Relaxed structures from a DFT study of randomly placed Ge atoms on Si sites in NiSi (Pnma); 12.0 per 100 lattice sites, or 24% of the Si sites

They can include metastable forms, forms that only their symmetry keeps from distorting, and reference structures, such as a clean host or a free molecule. Many lattices were held, and may come from another functional. Learned potentials proposed many of the starting structures, and made any amorphous part.

A periodic cell (23 Ge, 96 Ni and 73 Si atoms), relaxed in PBEsol with the lattice free:
192
Lattice="-0.0011 6.66 -11.2743 -10.3891 -6.6512 -5.6327 -10.389 6.6522 5.6315" pbc="T T T"
Ni -10.424 -0.839 -15.153
Si -12.035 0.825 -14.57
Ge -13.94 2.518 -13.578
Si -8.742 2.516 -13.643
Ni -10.345 0.792 -13.078
Ni -15.578 4.213 -13.012
Ni -10.316 4.213 -13.039
Ni -5.184 4.206 -13.013
Ni -7.746 0.901 -12.392
Ni -12.948 0.751 -12.333
Ni -7.749 4.149 -12.335
Ni -12.962 4.273 -12.319
Ge -11.363 2.514 -11.777
Si -11.342 -0.835 -11.731
Si -6.123 2.511 -11.733
Si -16.551 5.842 -11.735
Si -11.318 5.832 -11.708
Si -6.134 5.808 -11.701
Si -9.47 -2.497 -10.808
Si -14.635 0.833 -10.811
Ge -9.424 0.834 -10.794
Si -14.658 4.177 -10.813
Si -9.428 4.18 -10.795
Si -4.258 4.166 -10.798
Ni -13.022 -0.819 -10.204
Ni -7.872 -0.841 -10.169
Ni -13.072 2.464 -10.226
Ni -7.798 2.538 -10.196
Ni -18.222 5.829 -10.205
Ni -13.037 5.841 -10.219
Ni -7.825 5.823 -10.207
Ni -2.635 5.819 -10.203
Ni -15.66 2.5 -9.563
Ni -10.443 -4.169 -9.526
Ni -10.456 -0.861 -9.5
Ni -10.402 2.515 -9.487
Ni -5.23 2.486 -9.522
Ni -15.656 5.8 -9.5
Ni -5.231 5.835 -9.517
Ni -10.392 5.876 -9.531
Si -12.035 -2.495 -8.926
Si -12.023 0.842 -8.917
Si -6.851 0.828 -8.913
Si -17.239 4.166 -8.928
Ge -12.024 4.175 -8.938
Si -6.824 4.175 -8.928
Si -1.657 4.165 -8.925
Si -17.237 7.498 -8.936
Si -12.04 7.478 -8.936
Si -6.841 7.487 -8.928
Si -13.893 -0.818 -8.006
Si -8.764 -0.827 -7.981
Ge -13.971 2.497 -7.959
Si -8.714 2.498 -7.996
Si -3.539 2.492 -8.001
Si -19.115 5.842 -8.009
Si -13.941 5.848 -8
Si -8.724 5.84 -8.007
Si -3.527 5.812 -8.017
Ge -13.951 9.164 -7.976
Ge -8.764 9.155 -7.976
Ni -10.303 -2.511 -7.437
Ni -15.543 0.744 -7.391
Ni -5.129 0.786 -7.412
Ni -10.329 0.897 -7.403
Ni -15.532 4.21 -7.416
Ni -10.33 4.175 -7.379
Ni -5.095 4.161 -7.448
Ni -10.382 7.446 -7.384
Ni -15.555 7.499 -7.405
Ni -5.151 7.482 -7.408
Ni -10.367 10.817 -7.319
Ni -7.765 4.172 -6.769
Ni -12.976 -2.456 -6.707
Ni -7.768 -2.485 -6.672
Ni -12.945 0.829 -6.685
Ni -7.773 0.789 -6.714
Ni -18.184 4.204 -6.704
Ni -2.553 4.156 -6.712
Ni -12.928 7.456 -6.684
Ni -7.758 7.481 -6.693
Ni -7.71 10.805 -6.655
Ni -12.941 10.867 -6.65
Ni -12.943 4.221 -6.65
Ge -11.356 -4.153 -6.109
Ge -11.319 -0.833 -6.111
Si -6.129 -0.835 -6.095
Ge -16.547 2.493 -6.123
Si -11.355 2.511 -6.106
Ge -6.144 2.494 -6.149
Ge -16.551 5.845 -6.088
Si -11.339 5.83 -6.081
Ge -6.136 5.807 -6.107
Si -11.348 9.143 -6.102
Si -6.131 9.143 -6.124
Si -11.31 12.482 -6.07
Si -9.433 -5.829 -5.15
Si -14.653 -2.493 -5.164
Si -14.617 0.811 -5.164
Si -4.252 0.83 -5.173
Si -9.434 0.85 -5.164
Si -4.204 4.155 -5.16
Si -14.616 7.508 -5.176
Si -9.461 7.497 -5.184
Si -9.429 10.802 -5.16
Si -9.412 -2.506 -5.148
Si -14.621 4.18 -5.139
Ge -9.416 4.173 -5.14
Ni -7.839 -4.161 -4.569
Ni -13.049 -4.147 -4.552
Ni -13.079 -0.894 -4.563
Ni -7.823 -0.814 -4.577
Ni -18.285 2.46 -4.569
Ni -13.047 2.536 -4.589
Ni -2.62 2.484 -4.601
Ni -13.026 5.838 -4.556
Ni -7.812 9.134 -4.6
Ni -13.03 9.163 -4.574
Ni -7.806 2.455 -4.544
Ni -7.843 5.879 -4.533
Ni -10.423 -4.153 -3.851
Ni -10.373 -0.863 -3.871
Ni -5.236 -0.854 -3.892
Ni -15.645 -0.818 -3.875
Ni -15.573 2.46 -3.872
Ni -10.462 2.495 -3.899
Ni -5.248 2.51 -3.894
Ni -5.202 5.817 -3.866
Ni -15.573 5.871 -3.86
Ni -10.476 5.878 -3.859
Ni -10.466 9.151 -3.917
Si -12.025 -2.476 -3.263
Si -6.868 -2.483 -3.282
Ge -12.032 0.808 -3.311
Si -6.817 0.807 -3.285
Si -1.648 0.818 -3.292
Si -17.241 0.854 -3.292
Ge -17.207 4.143 -3.288
Si -12.056 4.167 -3.284
Si -6.839 4.191 -3.289
Si -12.066 7.508 -3.28
Si -6.824 7.478 -3.281
Si -8.701 -0.852 -2.365
Si -3.547 -0.851 -2.373
Si -13.962 -0.818 -2.36
Si -19.14 2.48 -2.353
Si -8.76 5.834 -2.379
Si -13.929 2.494 -2.339
Ge -8.753 2.498 -2.312
Ge -3.561 2.475 -2.329
Si -13.9 5.824 -2.343
Ge -8.761 9.134 -2.344
Ni -5.156 0.733 -1.757
Ni -15.569 0.841 -1.78
Ni -10.388 4.204 -1.752
Ni -5.155 4.252 -1.763
Ni -10.39 7.457 -1.75
Ni -10.381 10.858 -1.754
Ni -10.33 0.773 -1.718
Ni -15.502 4.169 -1.724
Ni -7.736 0.745 -1.061
Ni -2.558 0.731 -1.057
Ni -12.935 0.82 -1.075
Ni -12.939 4.151 -1.068
Ni -7.762 4.257 -1.063
Ni -7.757 7.401 -1.059
Ni -12.949 7.505 -1.071
Ni -18.122 0.881 -1.037
Si -16.544 2.529 -0.478
Si -11.324 2.482 -0.501
Ge -6.156 2.499 -0.519
Si -11.357 5.831 -0.466
Si -11.329 9.155 -0.484
Si -6.126 5.824 -0.429
Si -9.416 0.823 0.443
Si -9.456 4.17 0.447
Si -9.459 7.484 0.432
Ge -14.656 0.846 0.477
Si -4.232 0.811 0.473
Si -14.628 4.154 0.453
Ni -12.998 2.489 1.018
Ni -7.827 5.822 1.046
Ni -13.059 5.858 1.03
Ni -7.847 2.506 1.058
Ni -10.431 2.446 1.687
Ni -5.247 2.479 1.743
Ni -15.686 2.559 1.739
Ni -10.427 5.866 1.698
Ge -12.003 4.174 2.323
Si -6.822 4.155 2.33
Ge -8.731 5.814 3.3
Ni -10.355 7.472 3.872

A periodic cell (23 Ge, 96 Ni and 73 Si atoms), relaxed in PBEsol with the lattice free:
192
Lattice="0.0004 0.0008 -11.1898 -10.3423 -10.0583 0.0012 -10.3427 10.0588 -0.0004" pbc="T T T"
Si -14.587 -2.494 -10.766
Ge -14.569 -5.874 -10.692
Ge -9.364 -5.875 -10.683
Si -9.39 -2.507 -10.735
Si -4.26 -2.499 -10.716
Si -19.718 0.814 -10.727
Ge -14.591 0.834 -10.702
Si -9.39 0.829 -10.729
Si -4.26 0.803 -10.727
Si -14.597 4.21 -10.718
Si -9.381 4.177 -10.715
Ge -9.381 7.59 -10.695
Ni -12.966 -4.143 -10.206
Ni -12.99 -0.87 -10.171
Ni -13.005 2.55 -10.176
Ni -7.799 5.871 -10.153
Ni -7.761 -4.135 -10.116
Ni -18.103 -0.78 -10.121
Ni -7.79 -0.841 -10.141
Ni -2.64 -0.845 -10.124
Ni -7.803 2.448 -10.146
Ni -2.659 2.421 -10.108
Ni -18.108 2.469 -10.127
Ni -13.027 5.928 -10.123
Ni -15.59 -4.086 -9.488
Ni -10.328 -0.834 -9.48
Ni -10.318 2.504 -9.471
Ni -10.357 -7.646 -9.417
Ni -5.219 -4.179 -9.448
Ni -10.336 -4.143 -9.45
Ni -15.583 -0.893 -9.431
Ni -5.213 -0.838 -9.445
Ni -5.215 2.416 -9.435
Ni -15.59 2.559 -9.445
Ni -10.36 5.87 -9.423
Ni -10.412 9.281 -9.42
Ge -11.948 -5.881 -8.912
Si -6.837 -5.858 -8.88
Si -17.203 -2.503 -8.866
Ge -11.962 -2.495 -8.863
Si -6.807 -2.489 -8.852
Si -17.144 0.842 -8.853
Ge -11.973 0.841 -8.9
Ge -11.969 4.196 -8.89
Ge -6.8 4.177 -8.898
Si -11.99 7.551 -8.856
Si -6.826 0.807 -8.845
Si -1.674 0.822 -8.832
Si -8.687 -7.569 -7.915
Ge -13.901 -4.177 -7.892
Si -8.676 -4.172 -7.907
Si -19.029 -0.811 -7.926
Si -13.895 -0.835 -7.907
Si -8.69 -0.838 -7.943
Si -3.505 -0.829 -7.927
Si -13.902 2.5 -7.932
Si -8.679 2.477 -7.897
Si -3.535 2.49 -7.899
Si -13.893 5.874 -7.906
Si -8.708 5.885 -7.911
Ni -5.105 -2.458 -7.355
Ni -15.482 0.839 -7.354
Ni -15.479 4.165 -7.384
Ni -10.281 7.601 -7.366
Ni -10.317 -9.228 -7.338
Ni -10.262 -5.861 -7.305
Ni -15.515 -2.473 -7.328
Ni -10.256 -2.501 -7.3
Ni -10.277 0.827 -7.298
Ni -5.105 0.779 -7.346
Ni -10.238 4.13 -7.329
Ni -5.12 4.174 -7.332
Ni -7.736 -5.895 -6.671
Ni -18.065 -2.509 -6.664
Ni -7.732 -2.455 -6.657
Ni -2.575 -2.491 -6.665
Ni -18.022 0.838 -6.67
Ni -12.869 0.84 -6.654
Ni -12.903 4.14 -6.675
Ni -12.844 -5.898 -6.639
Ni -12.872 -2.47 -6.603
Ni -7.744 0.772 -6.649
Ni -2.537 0.836 -6.632
Ni -7.745 4.224 -6.642
Si -11.276 -7.534 -6.068
Si -11.257 -4.18 -6.067
Ge -6.141 -4.168 -6.101
Si -0.95 -0.856 -6.069
Si -16.464 -0.838 -6.071
Si -16.474 2.523 -6.088
Si -11.261 2.51 -6.056
Ge -6.148 2.478 -6.077
Ge -11.304 5.863 -6.109
Si -6.127 5.876 -6.096
Si -11.266 -0.84 -6.044
Si -6.102 -0.838 -6.047
Ge -14.55 -5.851 -5.068
Si -9.398 -5.844 -5.121
Si -14.607 -2.517 -5.139
Si -9.396 -2.517 -5.116
Si -4.244 -2.502 -5.119
Ge -19.731 0.842 -5.093
Ge -14.563 0.84 -5.085
Si -9.41 0.83 -5.098
Si -4.224 0.817 -5.109
Ge -14.576 4.201 -5.082
Si -9.394 4.195 -5.108
Si -9.392 7.532 -5.141
Ni -12.92 -4.121 -4.552
Ni -2.652 -0.887 -4.563
Ni -7.796 5.86 -4.567
Ni -7.778 -7.489 -4.528
Ni -7.826 -4.178 -4.503
Ni -18.122 -0.868 -4.541
Ni -12.97 -0.927 -4.54
Ni -7.798 -0.839 -4.53
Ni -7.834 2.494 -4.494
Ni -2.619 2.506 -4.54
Ni -12.934 2.558 -4.534
Ni -12.983 5.917 -4.481
Ni -10.373 -4.177 -3.851
Ni -15.63 -4.148 -3.864
Ni -10.343 -0.877 -3.852
Ni -10.354 2.549 -3.857
Ni -10.404 5.874 -3.86
Ni -10.376 9.134 -3.861
Ni -10.37 -7.464 -3.846
Ni -5.221 -4.131 -3.794
Ni -15.588 -0.876 -3.838
Ni -5.231 -0.845 -3.849
Ni -15.618 2.522 -3.809
Ni -5.223 2.457 -3.801
Si -11.983 -5.851 -3.3
Si -6.814 -5.833 -3.259
Si -17.176 -2.512 -3.284
Si -6.83 -2.505 -3.252
Si -17.183 0.841 -3.289
Ge -11.96 0.821 -3.301
Si -6.831 0.821 -3.255
Ge -1.616 0.814 -3.283
Si -11.993 4.203 -3.255
Si -6.823 4.167 -3.284
Si -11.961 -2.501 -3.246
Si -12.01 7.556 -3.246
Si -19.008 -0.843 -2.352
Si -8.687 -7.523 -2.326
Ge -13.897 -4.172 -2.314
Si -8.685 -4.18 -2.315
Si -13.887 -0.842 -2.331
Si -8.677 -0.847 -2.32
Si -3.554 -0.85 -2.341
Si -13.897 2.508 -2.334
Si -8.679 2.499 -2.305
Si -3.532 2.509 -2.312
Si -13.866 5.877 -2.286
Ge -8.715 5.865 -2.292
Ni -10.29 -5.82 -1.783
Ni -15.5 0.837 -1.777
Ni -5.18 4.149 -1.751
Ni -10.32 7.634 -1.763
Ni -10.224 -9.275 -1.742
Ni -15.506 -2.473 -1.742
Ni -10.276 -2.508 -1.74
Ni -5.136 -2.511 -1.728
Ni -10.26 0.835 -1.714
Ni -5.135 0.821 -1.741
Ni -10.305 4.106 -1.742
Ni -15.475 4.209 -1.733
Ni -12.86 -5.876 -1.093
Ni -7.681 -5.857 -1.083
Ni -18.013 -2.464 -1.071
Ni -7.704 -2.509 -1.052
Ni -2.576 -2.454 -1.055
Ni -18.041 0.845 -1.073
Ni -12.879 0.835 -1.071
Ni -7.707 0.81 -1.057
Ni -12.926 4.142 -1.068
Ni -12.856 -2.456 -1.049
Ni -2.6 0.783 -1.047
Ni -7.691 4.145 -1.032
Ge -11.297 -7.58 -0.506
Si -11.275 -4.169 -0.495
Si -6.105 -4.181 -0.47
Si -16.458 -0.824 -0.483
Si -11.264 -0.828 -0.472
Si -6.103 -0.844 -0.467
Si -0.953 -0.805 -0.451
Si -16.459 2.529 -0.499
Si -11.282 2.493 -0.459
Si -6.121 2.47 -0.474
Ge -11.318 5.864 -0.513
Si -6.131 5.879 -0.505

A periodic cell (23 Ge, 96 Ni and 73 Si atoms), relaxed in PBEsol with the lattice free:
192
Lattice="5.2185 0.0031 -11.2172 10.4311 6.6307 5.604 5.219 -13.2701 0.0039" pbc="T T T"
Si 6.154 -2.503 -10.765
Ni 7.793 -4.141 -10.151
Ni 7.836 -0.888 -10.182
Ni 7.726 -7.385 -10.149
Ni 10.362 -10.781 -9.486
Ni 10.433 -7.408 -9.452
Ni 10.41 -4.148 -9.452
Ni 5.116 -0.899 -9.484
Ge 8.767 -9.094 -8.888
Ge 14.04 -9.096 -8.902
Si 8.775 -5.787 -8.858
Si 8.796 -2.514 -8.877
Si 8.79 0.806 -8.9
Si 12.108 -7.447 -7.953
Si 6.901 -4.139 -7.975
Si 12.084 -0.815 -7.951
Ge 12.107 -10.785 -7.934
Si 6.849 -7.425 -7.93
Si 12.119 -4.133 -7.928
Ge 6.872 -0.855 -7.941
Ni 10.543 -9.073 -7.364
Ni 15.723 -5.866 -7.368
Ni 10.501 -5.756 -7.371
Ni 5.253 -2.59 -7.367
Ni 10.473 -2.495 -7.379
Ni 5.247 0.824 -7.394
Ni 10.469 0.822 -7.356
Ni 15.731 -9.118 -7.318
Ni 7.769 -9.122 -6.656
Ni 13.058 -5.856 -6.664
Ni 7.848 -5.758 -6.672
Ni 13.099 -2.426 -6.703
Ni 13.066 0.836 -6.657
Ni 13.068 4.13 -6.662
Ni 13.118 -9.068 -6.613
Ni 7.903 -2.53 -6.641
Ni 7.925 0.826 -6.625
Ge 9.472 -10.756 -6.089
Ge 9.456 -7.46 -6.077
Si 9.497 -4.154 -6.064
Ge 14.689 -4.171 -6.096
Ge 4.266 -0.854 -6.104
Si 9.488 -0.835 -6.074
Si 14.721 -0.796 -6.082
Si 9.5 2.499 -6.067
Si 14.685 5.78 -6.103
Si 14.73 -7.463 -6.046
Si 14.678 2.491 -6.038
Si 6.172 -5.798 -5.168
Si 11.347 0.839 -5.157
Si 16.582 0.884 -5.163
Si 6.11 -9.129 -5.118
Si 11.421 -9.125 -5.128
Si 11.365 -5.819 -5.139
Si 16.608 -5.848 -5.15
Si 6.176 -2.502 -5.145
Ge 11.412 -2.47 -5.119
Si 16.593 -2.474 -5.115
Si 6.203 0.848 -5.145
Si 11.377 4.143 -5.132
Ni 18.222 -7.49 -4.561
Ni 13.009 -7.445 -4.551
Ni 18.177 -4.194 -4.571
Ni 7.779 -4.117 -4.569
Ni 2.563 -0.835 -4.56
Ni 7.788 -0.846 -4.558
Ni 13.016 -0.729 -4.574
Ni 7.797 2.497 -4.558
Ni 12.973 2.477 -4.56
Ni 7.775 -10.732 -4.503
Ni 7.71 -7.522 -4.542
Ni 12.978 -4.243 -4.531
Ni 15.612 -7.468 -3.857
Ni 5.184 -7.403 -3.869
Ni 5.222 -4.182 -3.871
Ni 10.397 -4.163 -3.851
Ni 15.644 -4.194 -3.855
Ni 5.226 -0.785 -3.857
Ni 10.36 -0.782 -3.851
Ni 15.627 -0.764 -3.881
Ni 10.381 2.492 -3.868
Ni 15.597 2.499 -3.857
Ni 10.412 -10.773 -3.838
Ni 10.435 -7.515 -3.844
Si 13.996 -9.113 -3.286
Ge 8.779 -5.839 -3.278
Si 13.991 -5.822 -3.252
Si 19.195 -5.822 -3.293
Ge 3.602 -2.505 -3.279
Si 8.774 -2.489 -3.269
Ge 14.014 -2.484 -3.321
Si 3.571 0.846 -3.283
Si 8.754 0.837 -3.273
Si 13.983 0.859 -3.259
Si 13.959 4.114 -3.265
Si 8.763 -9.112 -3.239
Si 12.128 -7.47 -2.358
Si 17.324 -7.48 -2.36
Si 6.891 -0.829 -2.352
Si 12.1 -0.808 -2.365
Si 6.879 2.509 -2.359
Si 12.088 2.478 -2.369
Si 6.899 -10.794 -2.326
Si 6.846 -7.489 -2.326
Si 12.097 -4.166 -2.328
Si 17.29 -4.164 -2.343
Si 6.895 -4.147 -2.341
Ge 1.623 -0.841 -2.302
Ni 10.466 -9.11 -1.765
Ni 5.288 -5.757 -1.76
Ni 15.678 -5.828 -1.774
Ni 10.52 -2.485 -1.828
Ni 5.265 0.825 -1.758
Ni 10.516 0.836 -1.811
Ni 15.687 0.857 -1.761
Ni 10.496 4.181 -1.79
Ni 5.303 -9.178 -1.729
Ni 10.542 -5.866 -1.744
Ni 5.305 -2.494 -1.712
Ni 15.701 -2.485 -1.719
Ni 13.086 -9.094 -1.103
Ni 13.103 -5.82 -1.054
Ni 18.278 -5.81 -1.123
Ni 7.824 -2.489 -1.072
Ni 13.104 -2.473 -1.072
Ni 2.72 0.843 -1.07
Ni 7.802 0.842 -1.089
Ni 13.085 0.841 -1.072
Ni 13.05 4.089 -1.075
Ni 7.873 -9.112 -1.04
Ni 7.817 -5.848 -1.041
Ni 2.671 -2.546 -1.001
Si 9.505 -10.783 -0.49
Ge 4.247 -7.463 -0.476
Si 14.699 -7.487 -0.48
Si 9.478 -7.448 -0.453
Ge 9.471 -4.165 -0.492
Si 14.695 -4.151 -0.473
Si 4.295 -0.845 -0.47
Ge 9.46 -0.816 -0.506
Si 14.716 -0.804 -0.48
Ge 9.47 2.488 -0.491
Si 4.315 -4.132 -0.424
Si 14.702 2.467 -0.442
Si 6.142 0.805 0.446
Si 11.375 0.838 0.445
Ge 6.188 -12.472 0.474
Si 6.178 -9.132 0.486
Ge 11.391 -9.117 0.493
Si 6.164 -5.776 0.475
Si 11.394 -5.816 0.452
Ge 16.598 -5.828 0.477
Si 6.165 -2.492 0.488
Ge 11.422 -2.476 0.513
Si 11.38 4.141 0.451
Ni 7.827 -10.788 1.016
Ni 7.757 -7.425 1.037
Ni 13.005 -4.238 1.047
Ni 13.032 -0.719 1.024
Ni 12.966 2.448 1.023
Ni 13.031 -7.441 1.068
Ni 7.77 -4.134 1.098
Ni 7.749 -0.829 1.081
Ni 7.762 2.433 1.092
Ni 15.545 -7.542 1.744
Ni 10.404 -7.374 1.763
Ni 10.385 -4.198 1.802
Ni 15.608 -4.162 1.767
Ni 5.176 -0.836 1.75
Ni 10.347 -0.763 1.772
Ni 5.178 2.404 1.754
Ni 10.387 2.488 1.766
Si 8.785 -2.476 2.344
Ge 13.998 -2.488 2.311
Si 8.734 4.113 2.346
Si 8.751 -5.804 2.368
Si 13.984 -5.822 2.358
Si 8.744 0.829 2.371
Si 14.004 0.878 2.36
Si 12.119 -7.476 3.269
Si 12.084 -4.187 3.281
Ge 12.082 -0.785 3.314
Si 6.863 2.47 3.279
Si 12.088 2.498 3.25
Ni 15.646 -5.769 3.853
Ni 10.473 -2.478 3.86
Ni 10.437 0.899 3.877
Ni 10.429 4.082 3.87
Ni 13.092 -5.823 4.561
Ni 13.042 -2.563 4.59
Ni 13.095 0.946 4.571
Si 14.68 -4.143 5.162
